Relaxed surfaces of Ga3AlAs4 (P-43m)

Miller indices refer to the conventional cell with roughly a = 5.8 Å. A slab's termination, or an adsorbate's site, needn't be the most stable one. Unless it was free, the lattice is the bulk crystal's, which may come from another functional.

A (100) slab with As4Ga4 beyond the crystal's formula (1 Al, 8 As and 7 Ga atoms), relaxed in r2SCAN+rVV10:
16
Lattice="5.6516 0 0 0 5.6516 0 0 0 25.2432" pbc="T T F"
Ga 2.826 2.826 8.114
As 1.214 1.214 8.256
As 4.438 4.438 8.256
Ga 2.826 0 9.773
Ga 0 2.826 9.773
As 4.238 1.413 11.21
As 1.413 4.238 11.21
Al 0 0 12.622
Ga 2.826 2.826 12.622
As 1.413 1.413 14.034
As 4.238 4.238 14.034
Ga 2.826 0 15.471
Ga 0 2.826 15.471
As 4.438 1.214 16.987
As 1.214 4.438 16.987
Ga 2.826 2.826 17.129

A (100) slab (2 Al, 8 As and 6 Ga atoms), relaxed in r2SCAN+rVV10:
16
Lattice="5.6516 0 0 0 5.6516 0 0 0 25.2432" pbc="T T F"
Ga 2.826 0 8.133
As 4.434 1.612 8.261
As 1.218 4.039 8.261
Al 0 0 9.759
Ga 2.826 2.826 9.787
As 1.408 1.406 11.208
As 4.244 4.246 11.208
Ga 2.826 0 12.622
Ga 0 2.826 12.622
As 4.244 1.406 14.036
As 1.408 4.246 14.036
Al 0 0 15.484
Ga 2.826 2.826 15.456
As 1.218 1.612 16.982
As 4.434 4.039 16.982
Ga 2.826 0 17.11

A (100) slab with As8Ga6 beyond the crystal's formula (2 Al, 16 As and 12 Ga atoms, net moment 1.9 μB), relaxed in r2SCAN+rVV10:
30
Lattice="7.9926 0 0 0 7.9926 0 0 0 25.2432" pbc="T T F"
Ga 3.996 0 7.969
As 1.726 0 8.198
As 6.266 0 8.198
As 2.801 3.996 8.536
As 5.192 3.996 8.536
Ga 2.105 1.916 9.772
Ga 5.887 1.916 9.772
Ga 2.105 6.077 9.772
Ga 5.887 6.077 9.772
As 0 1.98 11.074
As 0 6.012 11.074
As 3.996 1.906 11.344
As 3.996 6.087 11.344
Ga 0 3.996 12.426
Al 0 0 12.622
Al 3.996 3.996 12.622
Ga 3.996 0 12.818
As 1.906 3.996 13.899
As 6.087 3.996 13.899
As 1.98 0 14.169
As 6.012 0 14.169
Ga 1.916 2.105 15.472
Ga 6.077 2.105 15.472
Ga 1.916 5.887 15.472
Ga 6.077 5.887 15.472
As 3.996 2.801 16.707
As 3.996 5.192 16.707
As 0 1.726 17.046
As 0 6.266 17.046
Ga 0 3.996 17.274

A (100) slab with As10Ga8 beyond the crystal's formula (2 Al, 18 As and 14 Ga atoms), relaxed in r2SCAN+rVV10:
34
Lattice="7.9926 0 0 0 7.9926 0 0 0 28.0671" pbc="T T F"
As 4.055 4.546 8.456
Ga 0.009 6.074 9.076
Ga 4.03 6.923 9.128
As 1.907 7.881 9.62
As 1.954 4.118 9.672
As 6.128 7.879 9.72
As 6.081 4.129 9.789
Ga 2.033 1.993 11.006
Ga 5.991 1.991 11.105
Ga 2.027 5.977 11.296
Ga 5.983 5.994 11.401
As 0.056 2.005 12.485
As 3.969 1.994 12.536
As 0.049 6.021 12.726
As 3.962 6.018 12.754
Al 0.083 0.083 14.034
Ga 0.079 3.947 14.001
Al 3.944 3.944 14.034
Ga 3.947 0.079 14.066
As 6.021 0.049 15.342
As 6.018 3.962 15.313
As 1.994 3.969 15.531
As 2.005 0.056 15.582
Ga 5.994 5.983 16.666
Ga 5.977 2.027 16.771
Ga 1.991 5.991 16.962
Ga 1.993 2.033 17.061
As 4.129 6.081 18.278
As 7.879 6.128 18.347
As 7.881 1.907 18.447
As 4.118 1.954 18.395
Ga 6.923 4.03 18.939
Ga 6.074 0.009 18.991
As 4.546 4.055 19.612

A (100) slab with As10Ga8 beyond the crystal's formula (2 Al, 18 As and 14 Ga atoms), relaxed in r2SCAN+rVV10:
34
Lattice="7.9926 0 0 0 7.9926 0 0 0 28.0671" pbc="T T F"
As 4.057 4.56 8.459
Ga 0.002 6.062 8.935
Ga 4.028 6.941 9.136
As 1.889 7.873 9.625
As 1.959 4.115 9.679
As 6.141 7.875 9.728
As 6.081 4.13 9.8
Ga 2.029 1.986 11.004
Ga 5.994 1.987 11.105
Ga 2.013 5.977 11.29
Ga 5.999 5.999 11.399
As 0.056 2.011 12.488
As 3.967 1.995 12.531
As 0.053 6.02 12.734
As 3.962 6.013 12.74
Al 0.085 0.085 14.034
Ga 0.071 3.95 14.012
Al 3.947 3.947 14.034
Ga 3.95 0.071 14.055
As 6.02 0.053 15.333
As 6.013 3.962 15.327
As 1.995 3.967 15.537
As 2.011 0.056 15.579
Ga 5.999 5.999 16.668
Ga 5.977 2.013 16.777
Ga 1.987 5.994 16.962
Ga 1.986 2.029 17.063
As 4.13 6.081 18.267
As 7.875 6.141 18.339
As 7.873 1.889 18.442
As 4.115 1.959 18.388
Ga 6.941 4.028 18.931
Ga 6.062 0.002 19.132
As 4.56 4.057 19.608

A (100) slab with AlAs4Ga beyond the crystal's formula (4 Al, 16 As and 10 Ga atoms, net moment 2 μB), relaxed in r2SCAN+rVV10:
30
Lattice="7.9926 0 0 0 7.9926 0 0 0 25.2432" pbc="T T F"
Ga 1.998 1.998 8.068
As 4.27 1.993 8.272
As 7.719 2.003 8.272
As 0.801 5.986 8.446
As 3.196 6.003 8.446
Al 0.095 0.014 9.755
Ga 3.893 0.014 9.782
Ga 0.103 3.983 9.782
Al 3.901 3.982 9.755
As 5.993 4.072 11.091
As 5.996 7.917 11.091
As 2.014 3.997 11.318
As 1.983 7.992 11.318
Ga 5.994 1.998 12.471
Ga 1.998 1.998 12.622
Ga 5.994 5.994 12.622
Ga 1.998 5.994 12.772
As 3.997 2.014 13.926
As 7.992 1.983 13.926
As 4.072 5.993 14.152
As 7.917 5.996 14.152
Al 0.014 0.095 15.488
Ga 3.983 0.103 15.461
Ga 0.014 3.893 15.461
Al 3.982 3.901 15.488
As 5.986 0.801 16.798
As 6.003 3.196 16.798
As 1.993 4.27 16.971
As 2.003 7.719 16.971
Ga 1.998 1.998 17.175

A (100) slab with Al2As8Ga2 beyond the crystal's formula (6 Al, 24 As and 14 Ga atoms), relaxed in r2SCAN+rVV10:
44
Lattice="7.9926 0 0 0 7.9926 0 0 0 28.0671" pbc="T T F"
As 0.745 5.983 6.774
As 3.249 6.005 6.776
As 0.852 2.01 7.438
As 3.144 1.986 7.436
Ga 0.208 4.238 8.382
Al 3.784 4.217 8.357
Al 0.212 7.769 8.357
Ga 3.788 7.75 8.382
As 5.991 4.039 9.548
As 5.998 7.949 9.548
As 2.013 4.062 10.046
As 1.983 7.928 10.046
Ga 5.995 1.998 10.977
Ga 5.995 5.995 11.107
Ga 1.998 1.999 11.29
Ga 1.998 5.995 11.479
As 4.072 2.006 12.538
As 7.916 1.99 12.539
As 4.09 6.003 12.712
As 7.899 5.985 12.712
Ga 4.044 0.077 14.033
Al 7.955 0.061 14.033
Al 4.034 3.935 14.033
Ga 7.946 3.919 14.034
As 2.002 0.092 15.417
As 1.995 3.905 15.418
As 5.998 0.112 15.473
As 5.991 3.883 15.474
Ga 1.998 5.995 16.682
Ga 5.994 5.994 16.65
Ga 1.999 1.998 17.025
Ga 5.995 1.997 17.057
As 4.021 5.981 18.013
As 7.968 6.009 18.013
As 3.999 2.001 18.531
As 7.991 1.994 18.531
Al 4.192 4.212 19.703
Ga 7.777 4.206 19.679
Ga 4.211 7.783 19.68
Al 7.796 7.778 19.704
As 1.986 4.85 20.668
As 2.01 7.141 20.671
As 6.006 4.743 21.254
As 5.983 7.247 21.255

A (100) slab with As6Ga8 beyond the crystal's formula (2 Al, 14 As and 14 Ga atoms), relaxed in r2SCAN+rVV10:
30
Lattice="7.9926 0 0 0 7.9926 0 0 0 25.2432" pbc="T T F"
Ga 4.001 0.042 8.183
As 6.322 0.05 8.208
As 1.634 4.035 8.172
As 1.72 0.041 8.26
Ga 7.273 4.04 8.8
Ga 1.972 2.122 9.694
Ga 1.964 5.952 9.693
Ga 6.107 1.975 9.802
Ga 6.101 6.098 9.783
As 4.033 2.106 11.116
As 4.029 5.994 11.103
As 0.084 2.032 11.292
As 0.074 5.996 11.292
Ga 4.014 0.05 12.485
Al 0.013 0.013 12.622
Al 4.061 4.061 12.622
Ga 0.05 4.014 12.758
As 2.032 0.084 13.951
As 5.996 0.074 13.952
As 2.106 4.033 14.127
As 5.994 4.029 14.141
Ga 1.975 6.107 15.441
Ga 2.122 1.972 15.55
Ga 5.952 1.964 15.55
Ga 6.098 6.101 15.46
Ga 4.04 7.273 16.443
As 0.041 1.72 16.984
As 0.05 6.322 17.035
As 4.035 1.634 17.071
Ga 0.042 4.001 17.06

A (100) slab with AlAs6Ga beyond the crystal's formula (4 Al, 18 As and 10 Ga atoms), relaxed in r2SCAN+rVV10:
32
Lattice="7.9926 0 0 0 7.9926 0 0 0 28.071" pbc="T T F"
As 2.048 6.868 9.323
Ga 2.047 1.549 9.416
As 4.321 2.023 9.609
As 7.772 2.026 9.669
As 4.176 6.047 9.762
As 7.931 6.012 9.791
Al 4.005 3.95 11.119
Al 0.022 0.123 11.222
Ga 4.122 0.16 11.223
Ga 0.102 3.947 11.18
As 2.072 0.083 12.638
As 2.076 4.047 12.614
As 6.027 4.045 12.554
As 6.061 0.026 12.697
Ga 2.063 2.063 14.036
Ga 6.056 2.089 14.049
Ga 5.982 5.982 14.036
Ga 2.089 6.056 14.022
As 0.083 2.072 15.433
As 0.026 6.061 15.374
As 4.047 2.076 15.457
As 4.045 6.027 15.517
Al 0.123 0.022 16.849
Ga 0.16 4.122 16.848
Ga 3.947 0.102 16.891
Al 3.95 4.005 16.952
As 6.047 4.176 18.309
As 6.012 7.931 18.28
As 2.026 7.772 18.402
As 2.023 4.321 18.462
Ga 1.549 2.047 18.655
As 6.868 2.048 18.748

A (100) slab with As10Ga6 beyond the crystal's formula (2 Al, 18 As and 12 Ga atoms), relaxed in r2SCAN+rVV10:
32
Lattice="7.9926 0 0 0 7.9926 0 0 0 28.0671" pbc="T T F"
As 4.045 4.872 9.296
Ga 4.059 7.536 9.372
As 1.789 0.033 9.609
As 6.327 0.031 9.646
As 1.918 4.042 9.748
As 6.144 4.043 9.825
Ga 2.108 1.964 11.113
Ga 5.984 1.942 11.165
Ga 2.018 6.156 11.21
Ga 6.094 6.167 11.258
As 0.068 2.039 12.531
As 4.027 2.048 12.623
As 0.077 6.022 12.69
As 4.04 6.082 12.661
Al 0.096 0.096 14.034
Ga 0.073 3.972 14.012
Al 4.054 4.054 14.034
Ga 3.972 0.073 14.056
As 6.022 0.077 15.377
As 2.048 4.027 15.444
As 6.082 4.04 15.406
As 2.039 0.068 15.536
Ga 6.167 6.094 16.809
Ga 6.156 2.018 16.857
Ga 1.942 5.984 16.902
Ga 1.964 2.108 16.954
As 4.043 6.144 18.242
As 4.042 1.918 18.319
As 0.031 6.327 18.421
As 0.033 1.789 18.458
Ga 7.536 4.059 18.695
As 4.872 4.045 18.771

A (100) slab with As6Ga8 beyond the crystal's formula (2 Al, 14 As and 14 Ga atoms), relaxed in r2SCAN+rVV10:
30
Lattice="5.6516 0 0 0 11.3032 0 0 0 25.2432" pbc="T T F"
Ga 2.806 2.865 8.093
As 4.439 1.261 8.218
As 1.191 4.501 8.226
As 1.774 9.639 8.168
Ga 3.461 7.987 8.855
Ga 0.141 8.661 9.708
Ga 2.831 11.273 9.707
Ga 5.626 2.869 9.753
Ga 2.729 5.711 9.787
As 1.418 1.445 11.153
As 4.21 4.3 11.182
As 1.336 7.141 11.249
As 4.26 9.976 11.228
Al 0 0.094 12.622
Ga 2.826 2.841 12.622
Al 0 5.65 12.622
Ga 2.826 8.546 12.622
As 4.315 7.141 13.994
As 1.391 9.976 14.015
As 4.233 1.445 14.091
As 1.442 4.3 14.062
Ga 0.026 2.869 15.49
Ga 2.922 5.711 15.457
Ga 5.511 8.661 15.535
Ga 2.821 11.273 15.536
Ga 2.191 7.987 16.388
As 1.213 1.261 17.026
As 4.46 4.501 17.017
Ga 2.845 2.865 17.15
As 3.878 9.639 17.076

A (320) slab (7 Al, 28 As and 21 Ga atoms), relaxed in r2SCAN+rVV10 with the first 22 atoms held:
56
Lattice="5.6516 0 0 0 20.3772 0 0 0 26.4798" pbc="T T F"
As 4.24 0.391 11.28
As 1.412 10.581 11.279
Ga 0 2.351 11.672
Ga 2.826 12.54 11.672
As 4.24 4.312 12.065
As 1.412 14.499 12.066
Al 0 6.27 12.456
Ga 2.826 16.459 12.456
As 4.24 8.228 12.848
As 1.412 18.418 12.847
Ga 2.826 0 13.24
Ga 0 10.189 13.24
As 1.412 1.959 13.633
As 4.24 12.149 13.632
Ga 2.826 3.919 14.024
Al 0 14.107 14.024
As 1.412 5.878 14.414
As 4.24 16.065 14.415
Ga 2.826 7.837 14.807
Ga 0 18.026 14.807
As 1.412 9.796 15.201
As 4.24 19.987 15.2
As 3.975 1.342 7.203
As 4.027 5.248 7.928
Ga 5.609 20.302 8.005
Al 5.186 3.186 8.245
As 4.049 9.096 8.707
As 1.56 18.936 8.91
Ga 5.253 7.042 8.982
Ga 2.749 0.712 9.353
As 4.004 12.987 9.525
As 1.417 2.767 9.707
Al 5.218 10.932 9.764
Ga 2.859 4.741 10.053
As 4.046 16.889 10.337
As 1.433 6.68 10.513
Ga 5.226 14.812 10.521
Ga 2.862 8.658 10.83
Al 5.617 18.69 10.881
Ga 2.785 11.879 15.585
Al 0.037 1.53 15.658
Ga 2.393 15.764 15.942
As 4.267 3.511 15.963
As 1.225 13.684 16.142
Ga 0.031 5.453 16.422
Ga 2.393 19.629 16.704
As 4.257 7.434 16.76
As 1.176 17.584 16.96
Al 5.587 9.486 17.147
Ga 2.427 3.16 17.477
As 4.391 11.635 17.563
As 1.242 1.096 17.761
Ga 2.383 6.998 18.221
As 1.208 4.951 18.548
Ga 2.797 10.27 18.469
As 1.165 8.841 19.266

A (310) slab (9 Al, 36 As and 27 Ga atoms), relaxed in r2SCAN+rVV10 with the first 24 atoms held:
72
Lattice="5.6516 0 0 0 17.872 0 0 0 32.7056" pbc="T T F"
As 4.24 1.788 14.119
Ga 2.826 6.255 14.119
As 4.24 10.722 14.118
Ga 2.826 15.191 14.119
Al 0 3.574 15.012
As 1.412 8.043 15.011
Ga 0 12.51 15.012
As 1.412 16.978 15.014
Ga 2.826 0.894 15.906
As 4.24 5.36 15.905
Ga 2.826 9.83 15.906
As 4.24 14.299 15.907
As 1.412 2.681 16.798
Ga 0 7.149 16.8
As 1.412 11.616 16.801
Al 0 16.085 16.8
As 4.24 -0.001 17.693
Ga 2.826 4.468 17.693
As 4.24 8.937 17.694
Ga 2.826 13.404 17.693
Ga 0 1.787 18.587
As 1.412 6.255 18.588
Al 0 10.723 18.587
As 1.412 15.192 18.586
As 1.137 2.899 7.752
Ga 2.762 1.319 8.135
As 4.362 17.654 8.681
Ga 2.372 4.39 9.268
As 1.203 6.444 9.466
As 1.2 15.333 9.481
Al 5.569 1.742 9.643
Ga 2.827 13.763 9.881
As 4.454 12.268 10.468
As 4.228 3.585 10.582
Ga 2.785 16.951 10.55
Ga 2.44 7.896 10.961
As 1.288 9.958 11.236
As 1.383 0.905 11.439
Ga 0.006 5.433 11.389
Al 5.649 14.26 11.416
Ga 2.842 11.542 12.289
As 4.238 16.072 12.329
Ga 2.792 2.682 12.375
As 4.276 7.194 12.358
As 1.383 4.491 13.209
Al 0.091 9.03 13.171
As 1.431 13.387 13.215
Ga 5.636 17.858 13.229
As 4.272 3.607 19.484
Ga 2.918 7.944 19.53
As 4.207 12.485 19.497
Ga 2.809 16.994 19.474
As 1.444 9.784 20.346
Ga 5.62 14.29 20.332
As 1.402 0.898 20.381
Al 0.026 5.441 20.434
Ga 2.823 2.717 21.264
Ga 2.833 11.538 21.321
As 4.225 16.085 21.259
As 4.103 7.014 21.471
Ga 5.273 9.067 21.76
As 1.393 13.38 22.134
Al 5.615 0.034 22.183
As 1.629 4.708 22.24
Ga 5.647 3.213 22.822
Ga 2.739 15.24 23.029
As 4.019 1.648 23.223
As 4.023 10.522 23.242
Al 5.173 12.592 23.448
As 1.539 17.191 24.031
Ga 5.584 15.653 24.573
As 3.951 14.086 24.958
